Relaxed structures from a DFT study of As on Si's site next to interstitial C in SiC (P63mc); 4H polytype, on the Si site with 4 C at 1.89 to 1.90 Å

They can include metastable forms, forms that only their symmetry keeps from distorting, and reference structures, such as a clean host or a free molecule. Many lattices were held, and may come from another functional. Learned potentials proposed many of the starting structures, and made any amorphous part.

A supercell with the defect (1 As, 81 C and 79 Si atoms, charge -1), relaxed in r2SCAN:
161
Lattice="-6.1558 10.6622 0 7.6948 -2.6655 -10.0772 -12.3116 -5.3311 0" pbc="T T T"
Si -4.622 -2.643 -10.056
Si -6.144 -0.016 -10.065
Si -4.623 2.668 -10.074
Si -1.547 2.656 -10.075
Si 1.538 2.661 -10.076
Si -7.649 2.585 -9.994
Si 1.492 7.905 -9.995
C -3.077 -5.35 -8.265
C -6.155 -5.331 -8.191
C -7.692 -2.665 -8.189
C -4.614 -2.653 -8.173
C -1.54 -2.661 -8.19
C 1.539 -2.668 -8.192
C 4.613 -2.667 -8.189
C -9.224 0.006 -8.202
C -6.146 -0.001 -8.174
C -3.078 0.005 -8.186
C 0.001 0.001 -8.188
C 3.079 -0.002 -8.194
C -4.614 2.666 -8.183
C -1.539 2.664 -8.186
C 1.539 2.673 -8.188
C -6.158 5.334 -8.196
C -3.079 5.329 -8.187
C -0.016 5.331 -8.198
C -10.798 2.641 -8.139
C -7.667 2.647 -8.137
Si -4.596 -6.21 -7.586
Si -6.15 -3.554 -7.56
Si -3.08 -3.591 -7.6
Si -0.007 -3.555 -7.566
Si -7.692 -0.887 -7.555
Si -1.544 -0.892 -7.562
Si 1.54 -0.892 -7.567
Si 4.623 -0.887 -7.564
Si -3.076 1.777 -7.552
Si 0.001 1.776 -7.555
Si 3.081 1.776 -7.564
Si -4.624 4.445 -7.559
Si -1.541 4.439 -7.552
Si -7.717 4.455 -7.586
Si 1.539 4.47 -7.582
Si -3.081 7.107 -7.559
Si -4.609 -0.891 -7.543
Si -9.231 1.779 -7.545
Si -6.139 1.77 -7.526
Si -0.018 7.101 -7.534
C -7.697 -6.218 -5.669
C -9.239 -3.556 -5.671
C -3.086 -3.561 -5.684
C -6.163 -3.549 -5.665
C -7.697 -0.88 -5.659
C -4.613 -0.884 -5.651
C -1.545 -0.896 -5.668
C 1.539 -0.9 -5.67
C -10.768 -0.82 -5.723
C -12.323 1.786 -5.655
C -9.227 1.802 -5.662
C -3.07 1.777 -5.66
C 0.01 1.772 -5.658
C -4.615 4.443 -5.661
C -1.533 4.442 -5.658
C -10.778 4.451 -5.674
C -7.694 4.453 -5.674
C -6.157 7.107 -5.667
C -3.078 7.105 -5.662
C -6.145 1.777 -5.641
Si -1.553 -2.682 -5.054
Si -10.766 -2.585 -5.107
Si 0.001 -0.018 -5.065
Si 3.073 -0.006 -5.065
Si -9.239 5.331 -5.052
Si -6.158 -5.326 -5.044
Si -7.704 -2.662 -5.039
Si -4.617 -2.668 -5.048
Si -12.311 0.017 -5.022
Si -9.228 0.036 -5.039
Si -6.153 0.002 -5.026
Si -3.073 0.001 -5.032
Si -13.851 2.667 -5.035
Si -10.777 2.68 -5.043
Si -7.687 2.685 -5.039
Si -4.606 2.666 -5.03
Si -1.525 2.666 -5.03
Si -6.158 5.33 -5.044
Si -3.071 5.326 -5.033
Si -4.618 7.985 -5.038
C -10.716 -2.187 -3.363
C -9.175 -5.441 -3.175
C -7.707 -2.661 -3.154
C -4.625 -2.667 -3.155
C -0.08 -0.16 -3.185
C -9.178 0.129 -3.161
C -13.84 2.655 -3.154
C -10.775 2.688 -3.153
C -7.671 2.709 -3.151
C -1.519 2.656 -3.157
C -9.25 5.323 -3.157
C -6.154 5.331 -3.152
C -7.733 7.94 -3.162
C -6.147 0.007 -3.141
C -3.061 -0.004 -3.143
C -12.343 0.068 -3.145
C -4.602 2.665 -3.144
C -12.329 5.339 -3.15
C -3.071 5.324 -3.145
C -4.617 7.966 -3.145
Si -9.185 -1.638 -2.562
Si -7.709 -4.431 -2.503
Si -6.16 -1.777 -2.519
Si -3.085 -1.788 -2.523
Si -12.313 -1.737 -2.513
Si -13.847 0.902 -2.512
Si -10.776 0.913 -2.522
Si -7.665 0.948 -2.518
Si -4.602 0.885 -2.518
Si -1.512 0.888 -2.501
Si -15.356 3.477 -2.512
Si -3.056 3.545 -2.519
Si -12.313 3.56 -2.52
Si -9.234 3.558 -2.522
Si -6.139 3.565 -2.519
Si -10.782 6.219 -2.522
Si -7.714 6.187 -2.523
Si -4.612 6.196 -2.517
Si -6.205 8.771 -2.519
As -10.796 -4.829 -2.352
C -10.932 -3.095 -2.243
C -9.187 -1.71 -0.658
C -6.151 -1.779 -0.626
C -12.366 -1.689 -0.605
C -13.854 0.899 -0.616
C -10.772 0.903 -0.619
C -7.678 0.913 -0.624
C -4.608 0.886 -0.624
C -1.513 0.879 -0.61
C -15.368 3.512 -0.621
C -3.076 3.546 -0.625
C -12.313 3.558 -0.621
C -9.233 3.554 -0.624
C -6.149 3.557 -0.623
C -13.871 6.217 -0.611
C -10.777 6.219 -0.624
C -7.707 6.196 -0.626
C -4.615 6.204 -0.623
C -6.182 8.824 -0.625
C -9.236 8.88 -0.629
C -10.775 -4.687 -0.415
Si -10.784 -2.722 -0.349
Si -13.83 -2.647 -0.001
Si -7.714 -2.645 -0.009
Si -15.381 -0.007 -0.001
Si -9.226 0.017 0
Si -6.154 0.001 -0.006
Si -3.072 -0.001 -0.002
Si -10.772 2.668 0
Si -7.689 2.673 -0.001
Si -4.611 2.665 -0.005
Si -10.777 7.996 -0.001
Si -7.718 7.967 -0.002
Si -4.612 7.978 -0.004
